Relaxed crystal structures

TaIrPd2 (I4/mmm), relaxed in r2SCAN:
{"group": "I4/mmm", "cell": {"a": 3.853, "c": 8.146}, "sites": [["Ta", "2a", 0, 0, 0], ["Ir", "2b", 0, 0, 0.5], ["Pd", "4d", 0, 0.5, 0.25]]}

HfPd3 (I4/mmm), relaxed in r2SCAN:
{"group": "I4/mmm", "cell": {"a": 3.989, "c": 7.994}, "sites": [["Hf", "2a", 0, 0, 0], ["Pd", "2b", 0, 0, 0.5], ["Pd", "4d", 0, 0.5, 0.25]]}

TaNiPd2 (I4/mmm), relaxed in LDA:
{"group": "I4/mmm", "cell": {"a": 3.747, "c": 7.775}, "sites": [["Ta", "2a", 0, 0, 0], ["Ni", "2b", 0, 0, 0.5], ["Pd", "4d", 0, 0.5, 0.25]]}

NbNiPd2 (I4/mmm), relaxed in r2SCAN:
{"group": "I4/mmm", "cell": {"a": 3.801, "c": 7.905}, "sites": [["Nb", "2a", 0, 0, 0], ["Ni", "2b", 0, 0, 0.5], ["Pd", "4d", 0, 0.5, 0.25]]}

NbRhPd2 (I4/mmm), relaxed in r2SCAN:
{"group": "I4/mmm", "cell": {"a": 3.85, "c": 8.106}, "sites": [["Nb", "2a", 0, 0, 0], ["Rh", "2b", 0, 0, 0.5], ["Pd", "4d", 0, 0.5, 0.25]]}

NbPd2Pt (I-4m2), relaxed in r2SCAN:
{"group": "I-4m2", "cell": {"a": 3.932, "c": 7.954}, "sites": [["Nb", "2a", 0, 0, 0], ["Pd", "2b", 0, 0, 0.5], ["Pd", "2c", 0, 0.5, 0.25], ["Pt", "2d", 0, 0.5, 0.75]]}

NbPd2Pt (Pmn21), relaxed in r2SCAN:
{"group": "Pmn2_1", "cell": {"a": 4.57, "b": 4.863, "c": 5.541}, "sites": [["Nb", "2a", 0, 0.1599, 0.25], ["Pd", "2a", 0, 0.1641, 0.7528], ["Pd", "2a", 0, 0.6654, 0.4998], ["Pt", "2a", 0, 0.6715, 0.0004]]}
